Relaxed structures: P63/mmc Ta4AlC3(0001) on R-3m Sb(0001)

13 cells of Ta4AlC3(0001) on 7 of Sb(0001), with [52-70] along [41-50]; the film is strained by +1.9% and +1.9% in the plane and −1.6% along its normal. The learned potential PET-MAD placed the film on the substrate, for up to three pairs of terminations. DFT then relaxed up to 6 Å on each side of the interface, with the rest of the substrate held and the rest of the film rigid, and the same atoms of each slab alone.

The interface (13 Al, 39 C, 56 Sb and 52 Ta atoms), relaxed in r2SCAN+rVV10:
160
Lattice="-2.1648 11.2488 0 -8.6593 -7.4992 0 0 0 38.4" pbc="T T F"
Sb -8.659 -7.494 6.796
Sb -6.494 -3.744 6.796
Sb -8.659 0.005 6.796
Sb -4.329 0.005 6.796
Sb -6.494 3.755 6.796
Sb -2.164 3.755 6.796
Sb -4.329 7.504 6.796
Sb -8.656 -2.495 8.297
Sb -4.327 -2.495 8.297
Sb -6.492 1.255 8.297
Sb -2.162 1.255 8.297
Sb -8.656 5.004 8.297
Sb -4.327 5.004 8.297
Sb -2.162 8.754 8.297
Sb -8.654 -4.996 10.617
Sb -6.49 -1.246 10.617
Sb -2.16 -1.246 10.617
Sb -8.654 2.503 10.617
Sb -4.325 2.503 10.617
Sb -6.49 6.253 10.617
Sb -2.16 6.253 10.617
Sb -6.495 -3.75 12.107
Sb -8.659 0 12.107
Sb -4.33 0 12.107
Sb 0 0 12.107
Sb -6.495 3.75 12.107
Sb -2.165 3.75 12.107
Sb -4.33 7.499 12.107
Sb -8.659 -2.5 14.368
Sb -4.33 -2.5 14.368
Sb -6.495 1.25 14.368
Sb -2.165 1.25 14.368
Sb -8.659 5 14.368
Sb -4.33 5 14.368
Sb -2.165 8.749 14.368
Sb -8.671 -4.984 15.864
Sb -8.661 2.496 15.896
Sb -4.307 2.504 15.867
Sb -2.176 6.215 15.864
Sb -2.202 -1.326 16.019
Sb -6.403 -1.238 16.026
Sb -6.558 6.316 16.041
Sb -6.484 -3.701 17.907
Sb -4.318 -0.026 17.902
Sb -2.16 3.752 17.903
Sb -4.388 7.482 17.919
Sb -6.467 3.616 18.136
Sb -8.802 0.058 18.152
Sb -10.699 3.839 18.171
Sb -4.335 -2.493 19.421
Sb -6.599 1.153 19.699
Sb -8.504 4.962 19.707
Sb -2.206 8.889 19.717
Sb -9.025 -2.334 19.821
Sb -1.871 1.455 19.82
Sb -4.277 4.641 19.814
Ta -8.864 0.673 22.064
Ta -0.703 2.711 22.139
Ta -3.853 2.972 22.134
Ta -7.035 3.263 22.067
Ta -10.194 3.556 22.061
Ta -2.052 5.568 22.132
Ta -6.196 -5.098 22.168
Ta -4.365 -2.505 22.164
Ta -7.525 -2.226 22.156
Ta -2.551 0.095 22.152
Ta -5.7 0.38 22.167
Ta -5.192 5.874 22.153
Ta -3.371 8.457 22.165
C -8.701 2.496 23.234
C -7.872 -5.883 23.27
C -6.025 -3.271 23.306
C -9.204 -2.953 23.302
C -4.206 -0.686 23.304
C -7.381 -0.384 23.272
C -2.346 1.909 23.3
C -5.545 2.216 23.271
C -3.727 4.786 23.302
C -6.867 5.076 23.272
C -1.858 7.404 23.27
C -5.042 7.694 23.305
C -3.192 10.293 23.268
Ta -9.036 -1.141 24.548
Ta -0.865 0.85 24.548
Ta -7.209 1.44 24.534
Ta -10.364 1.726 24.532
Ta -5.39 4.024 24.55
Ta -8.543 4.316 24.533
Ta -7.708 -4.039 24.559
Ta -2.707 -1.737 24.563
Ta -5.87 -1.447 24.563
Ta -4.034 1.15 24.558
Ta -2.209 3.746 24.551
Ta -3.544 6.623 24.557
Ta -6.705 6.916 24.564
C -6.209 -5.111 25.882
C -4.371 -2.505 25.884
C -7.543 -2.217 25.884
C -2.537 0.096 25.884
C -5.713 0.388 25.881
C -8.869 0.676 25.875
C -0.708 2.683 25.882
C -3.877 2.977 25.882
C -7.045 3.261 25.875
C -10.195 3.548 25.876
C -2.038 5.574 25.882
C -5.202 5.853 25.885
C -3.361 8.457 25.882
Ta -7.866 -5.87 27.188
Ta -6.035 -3.274 27.188
Ta -9.198 -2.986 27.188
Ta -4.203 -0.679 27.188
Ta -7.367 -0.39 27.188
Ta -2.371 1.917 27.188
Ta -5.535 2.206 27.188
Ta -8.699 2.494 27.188
Ta -3.703 4.802 27.188
Ta -6.867 5.09 27.188
Ta -1.871 7.398 27.188
Ta -5.035 7.686 27.188
Ta -3.204 10.282 27.188
C -7.702 -4.044 28.461
C -2.706 -1.736 28.461
C -5.87 -1.448 28.461
C -9.034 -1.159 28.461
C -0.875 0.86 28.461
C -4.038 1.148 28.461
C -7.202 1.437 28.461
C -10.366 1.725 28.461
C -2.207 3.744 28.461
C -5.371 4.033 28.461
C -8.535 4.321 28.461
C -3.539 6.628 28.461
C -6.703 6.917 28.461
Ta -6.207 -5.101 29.623
Ta -4.375 -2.505 29.623
Ta -7.539 -2.217 29.623
Ta -2.543 0.091 29.623
Ta -5.707 0.379 29.623
Ta -8.871 0.668 29.623
Ta -0.712 2.687 29.623
Ta -3.876 2.975 29.623
Ta -7.04 3.264 29.623
Ta -10.203 3.552 29.623
Ta -2.044 5.571 29.623
Ta -5.208 5.859 29.623
Ta -3.376 8.455 29.623
Al -7.863 -5.868 31.789
Al -6.031 -3.272 31.789
Al -9.195 -2.984 31.789
Al -4.199 -0.677 31.789
Al -7.364 -0.388 31.789
Al -2.368 1.919 31.789
Al -5.532 2.208 31.789
Al -8.696 2.496 31.789
Al -3.7 4.804 31.789
Al -6.864 5.092 31.789
Al -1.868 7.399 31.789
Al -5.032 7.688 31.789
Al -3.2 10.284 31.789

The strained slab of P63/mmc Ta4AlC3(0001) alone (13 Al, 39 C and 52 Ta atoms), relaxed in r2SCAN+rVV10:
104
Lattice="-2.1648 11.2488 0 -8.6593 -7.4992 0 0 0 23.04" pbc="T T F"
Ta -6.214 -5.109 6.693
Ta -4.382 -2.513 6.693
Ta -7.546 -2.225 6.693
Ta -2.55 0.083 6.693
Ta -5.715 0.371 6.693
Ta -8.879 0.659 6.693
Ta -0.719 2.679 6.693
Ta -3.883 2.967 6.693
Ta -7.047 3.255 6.693
Ta -10.211 3.544 6.693
Ta -2.051 5.563 6.693
Ta -5.215 5.851 6.693
Ta -3.383 8.447 6.693
C -7.878 -5.875 7.825
C -6.046 -3.279 7.825
C -9.21 -2.991 7.825
C -4.214 -0.683 7.825
C -7.378 -0.395 7.825
C -2.382 1.913 7.825
C -5.546 2.201 7.825
C -8.71 2.49 7.825
C -3.715 4.797 7.825
C -6.879 5.085 7.825
C -1.883 7.393 7.825
C -5.047 7.681 7.825
C -3.215 10.277 7.825
Ta -7.706 -4.044 9.113
Ta -2.711 -1.736 9.113
Ta -5.875 -1.448 9.113
Ta -9.039 -1.16 9.113
Ta -0.879 0.859 9.113
Ta -4.043 1.148 9.113
Ta -7.207 1.436 9.113
Ta -10.371 1.725 9.113
Ta -2.211 3.744 9.113
Ta -5.375 4.032 9.113
Ta -8.539 4.321 9.113
Ta -3.543 6.628 9.113
Ta -6.707 6.916 9.113
C -6.215 -5.104 10.439
C -4.383 -2.508 10.439
C -7.547 -2.22 10.439
C -2.551 0.088 10.439
C -5.715 0.376 10.439
C -8.879 0.665 10.439
C -0.72 2.684 10.439
C -3.883 2.972 10.439
C -7.048 3.26 10.439
C -10.211 3.549 10.439
C -2.052 5.568 10.439
C -5.216 5.856 10.439
C -3.384 8.452 10.439
Ta -7.88 -5.873 11.736
Ta -6.048 -3.277 11.736
Ta -9.212 -2.988 11.736
Ta -4.216 -0.681 11.736
Ta -7.38 -0.393 11.736
Ta -2.384 1.915 11.736
Ta -5.548 2.203 11.736
Ta -8.712 2.492 11.736
Ta -3.717 4.799 11.736
Ta -6.881 5.088 11.736
Ta -1.885 7.395 11.736
Ta -5.049 7.683 11.736
Ta -3.217 10.279 11.736
C -7.715 -4.046 13.009
C -2.72 -1.739 13.009
C -5.884 -1.45 13.009
C -9.048 -1.162 13.009
C -0.888 0.857 13.009
C -4.052 1.146 13.009
C -7.216 1.434 13.009
C -10.38 1.723 13.009
C -2.22 3.742 13.009
C -5.384 4.03 13.009
C -8.548 4.318 13.009
C -3.552 6.626 13.009
C -6.716 6.914 13.009
Ta -6.22 -5.103 14.171
Ta -4.388 -2.508 14.171
Ta -7.552 -2.219 14.171
Ta -2.557 0.088 14.171
Ta -5.721 0.377 14.171
Ta -8.885 0.665 14.171
Ta -0.725 2.684 14.171
Ta -3.889 2.973 14.171
Ta -7.053 3.261 14.171
Ta -10.217 3.55 14.171
Ta -2.057 5.569 14.171
Ta -5.221 5.857 14.171
Ta -3.389 8.453 14.171
Al -7.877 -5.871 16.337
Al -6.045 -3.275 16.337
Al -9.209 -2.986 16.337
Al -4.213 -0.679 16.337
Al -7.377 -0.391 16.337
Al -2.381 1.917 16.337
Al -5.545 2.205 16.337
Al -8.709 2.494 16.337
Al -3.713 4.801 16.337
Al -6.877 5.09 16.337
Al -1.882 7.397 16.337
Al -5.046 7.685 16.337
Al -3.214 10.281 16.337

The interface (13 Al, 39 C, 56 Sb and 52 Ta atoms), relaxed in r2SCAN+rVV10:
160
Lattice="-2.1648 11.2488 0 -8.6593 -7.4992 0 0 0 38.4" pbc="T T F"
Sb -8.659 -7.494 6.81
Sb -6.494 -3.744 6.81
Sb -8.659 0.005 6.81
Sb -4.329 0.005 6.81
Sb -6.494 3.755 6.81
Sb -2.164 3.755 6.81
Sb -4.329 7.504 6.81
Sb -8.656 -2.495 8.312
Sb -4.327 -2.495 8.312
Sb -6.492 1.255 8.312
Sb -2.162 1.255 8.312
Sb -8.656 5.004 8.312
Sb -4.327 5.004 8.312
Sb -2.162 8.754 8.312
Sb -8.654 -4.996 10.632
Sb -6.49 -1.246 10.632
Sb -2.16 -1.246 10.632
Sb -8.654 2.503 10.632
Sb -4.325 2.503 10.632
Sb -6.49 6.253 10.632
Sb -2.16 6.253 10.632
Sb -6.495 -3.75 12.121
Sb -8.659 0 12.121
Sb -4.33 0 12.121
Sb 0 0 12.121
Sb -6.495 3.75 12.121
Sb -2.165 3.75 12.121
Sb -4.33 7.499 12.121
Sb -8.659 -2.5 14.383
Sb -4.33 -2.5 14.383
Sb -6.495 1.25 14.383
Sb -2.165 1.25 14.383
Sb -8.659 5 14.383
Sb -4.33 5 14.383
Sb -2.165 8.749 14.383
Sb -8.675 -5.073 15.944
Sb -6.555 -1.21 15.944
Sb -2.16 -1.249 15.907
Sb -8.656 2.495 15.883
Sb -2.152 6.25 15.905
Sb -6.479 6.253 15.873
Sb -4.335 2.522 16.088
Sb -4.316 -0.055 17.995
Sb -6.519 3.761 18.024
Sb -2.128 3.76 18
Sb -2.228 11.075 18.02
Sb -8.772 0.133 18.051
Sb -4.255 7.502 18.051
Sb -6.539 -3.974 19.392
Sb -6.435 1.26 19.436
Sb -2.176 1.261 19.44
Sb -4.338 4.933 19.46
Sb -4.12 -2.561 19.892
Sb -8.675 -2.141 19.917
Sb -2.43 8.608 20.06
Sb -8.926 3.993 20.278
Al -6.492 -3.786 22.145
Al -8.376 -6.319 22.214
Al -4.627 -1.18 22.206
Al -7.837 -0.854 22.187
Al -2.739 1.397 22.158
Al -6.082 1.701 22.163
Al -9.222 2.02 22.195
Al -1.005 4.128 22.188
Al -4.182 4.46 22.176
Al -7.232 4.726 22.222
Al -2.322 6.92 22.21
Al -5.443 7.278 22.173
Al -3.711 9.761 22.21
Ta -8.162 -4.485 24.33
Ta -6.321 -1.904 24.328
Ta -4.487 0.698 24.308
Ta -7.661 0.982 24.336
Ta -2.667 3.294 24.306
Ta -5.819 3.575 24.319
Ta -7.154 6.474 24.346
Ta -3.16 -2.191 24.379
Ta -9.496 -1.607 24.371
Ta -1.329 0.401 24.354
Ta -8.983 3.875 24.38
Ta -4.001 6.182 24.359
Ta -2.166 8.774 24.383
C -6.661 -5.541 25.536
C -4.834 -2.952 25.546
C -7.991 -2.667 25.536
C -3.003 -0.352 25.541
C -6.157 -0.073 25.525
C -9.321 0.22 25.548
C -1.169 2.238 25.529
C -4.325 2.521 25.521
C -7.484 2.808 25.533
C -10.655 3.106 25.549
C -2.505 5.111 25.538
C -5.666 5.401 25.54
C -3.83 8.001 25.559
Ta -8.326 -6.318 26.804
Ta -6.499 -3.726 26.795
Ta -4.668 -1.124 26.802
Ta -7.826 -0.84 26.8
Ta -2.834 1.466 26.792
Ta -5.999 1.756 26.786
Ta -9.157 2.043 26.808
Ta -1.006 4.055 26.797
Ta -4.163 4.346 26.794
Ta -7.322 4.638 26.802
Ta -2.334 6.943 26.814
Ta -5.498 7.233 26.81
Ta -3.663 9.834 26.812
C -8.162 -4.494 28.112
C -3.167 -2.187 28.112
C -6.33 -1.899 28.112
C -9.495 -1.61 28.112
C -1.335 0.409 28.112
C -4.499 0.697 28.112
C -7.663 0.986 28.112
C -2.667 3.293 28.112
C -5.831 3.582 28.112
C -8.995 3.87 28.112
C -3.999 6.178 28.112
C -7.163 6.466 28.112
C -2.167 8.773 28.112
Ta -6.662 -5.55 29.416
Ta -4.83 -2.954 29.416
Ta -7.994 -2.666 29.416
Ta -2.999 -0.358 29.416
Ta -6.162 -0.07 29.416
Ta -9.326 0.218 29.416
Ta -1.167 2.237 29.416
Ta -4.331 2.526 29.416
Ta -7.495 2.814 29.416
Ta -10.659 3.103 29.416
Ta -2.499 5.122 29.416
Ta -5.663 5.41 29.416
Ta -3.831 8.006 29.416
C -8.328 -6.318 30.682
C -6.496 -3.722 30.682
C -4.665 -1.126 30.682
C -7.829 -0.838 30.682
C -2.833 1.469 30.682
C -5.997 1.758 30.682
C -9.161 2.046 30.682
C -1.001 4.065 30.682
C -4.165 4.354 30.682
C -7.329 4.642 30.682
C -2.333 6.95 30.682
C -5.497 7.238 30.682
C -3.666 9.834 30.682
Ta -8.163 -4.492 31.85
Ta -3.167 -2.184 31.85
Ta -6.331 -1.896 31.85
Ta -9.495 -1.608 31.85
Ta -1.335 0.411 31.85
Ta -4.499 0.7 31.85
Ta -7.663 0.988 31.85
Ta -2.667 3.296 31.85
Ta -5.831 3.584 31.85
Ta -8.995 3.873 31.85
Ta -4 6.18 31.85
Ta -7.164 6.468 31.85
Ta -2.168 8.776 31.85

The strained slab of P63/mmc Ta4AlC3(0001) alone (13 Al, 39 C and 52 Ta atoms), relaxed in r2SCAN+rVV10:
104
Lattice="-2.1648 11.2488 0 -8.6593 -7.4992 0 0 0 23.04" pbc="T T F"
Al -8.325 -6.312 6.636
Al -6.493 -3.72 6.636
Al -4.66 -1.123 6.636
Al -7.823 -0.834 6.636
Al -2.829 1.477 6.636
Al -5.989 1.765 6.636
Al -9.159 2.049 6.636
Al -0.996 4.065 6.636
Al -4.161 4.354 6.637
Al -7.324 4.646 6.636
Al -2.33 6.957 6.636
Al -5.491 7.242 6.636
Al -3.659 9.835 6.636
Ta -8.157 -4.487 8.839
Ta -3.162 -2.18 8.838
Ta -6.325 -1.891 8.838
Ta -9.49 -1.602 8.837
Ta -1.33 0.417 8.838
Ta -4.494 0.705 8.838
Ta -7.657 0.993 8.837
Ta -2.662 3.301 8.839
Ta -5.826 3.589 8.839
Ta -8.99 3.878 8.838
Ta -3.994 6.185 8.838
Ta -7.158 6.474 8.838
Ta -2.163 8.781 8.839
C -6.662 -5.544 10.025
C -4.83 -2.947 10.025
C -7.995 -2.659 10.024
C -2.999 -0.352 10.024
C -6.163 -0.063 10.024
C -9.326 0.225 10.025
C -1.167 2.244 10.026
C -4.331 2.532 10.025
C -7.495 2.821 10.025
C -10.659 3.11 10.025
C -2.499 5.129 10.025
C -5.663 5.417 10.025
C -3.832 8.012 10.025
Ta -8.333 -6.315 11.292
Ta -6.501 -3.719 11.291
Ta -4.67 -1.123 11.291
Ta -7.834 -0.834 11.291
Ta -2.838 1.473 11.292
Ta -6.002 1.761 11.291
Ta -9.166 2.05 11.291
Ta -1.006 4.069 11.291
Ta -4.17 4.358 11.291
Ta -7.334 4.646 11.291
Ta -2.338 6.953 11.291
Ta -5.502 7.242 11.291
Ta -3.671 9.838 11.291
C -8.165 -4.486 12.599
C -3.169 -2.179 12.599
C -6.333 -1.891 12.599
C -9.497 -1.602 12.599
C -1.337 0.417 12.599
C -4.501 0.705 12.599
C -7.665 0.994 12.599
C -2.67 3.301 12.599
C -5.833 3.59 12.599
C -8.998 3.878 12.599
C -4.002 6.186 12.599
C -7.166 6.474 12.599
C -2.17 8.781 12.599
Ta -6.665 -5.542 13.903
Ta -4.833 -2.946 13.903
Ta -7.997 -2.658 13.903
Ta -3.001 -0.35 13.903
Ta -6.165 -0.062 13.903
Ta -9.329 0.226 13.903
Ta -1.169 2.245 13.903
Ta -4.333 2.534 13.903
Ta -7.497 2.822 13.903
Ta -10.661 3.111 13.903
Ta -2.502 5.13 13.903
Ta -5.665 5.418 13.903
Ta -3.834 8.014 13.903
C -8.331 -6.31 15.169
C -6.499 -3.714 15.169
C -4.667 -1.118 15.169
C -7.831 -0.83 15.169
C -2.835 1.477 15.169
C -5.999 1.766 15.169
C -9.163 2.054 15.169
C -1.004 4.073 15.169
C -4.168 4.362 15.169
C -7.332 4.65 15.169
C -2.336 6.958 15.169
C -5.5 7.246 15.169
C -3.668 9.842 15.169
Ta -8.165 -4.484 16.337
Ta -3.17 -2.176 16.337
Ta -6.334 -1.888 16.337
Ta -9.498 -1.6 16.337
Ta -1.338 0.419 16.337
Ta -4.502 0.708 16.337
Ta -7.666 0.996 16.337
Ta -2.67 3.304 16.337
Ta -5.834 3.592 16.337
Ta -8.998 3.881 16.337
Ta -4.002 6.188 16.337
Ta -7.166 6.476 16.337
Ta -2.17 8.784 16.337
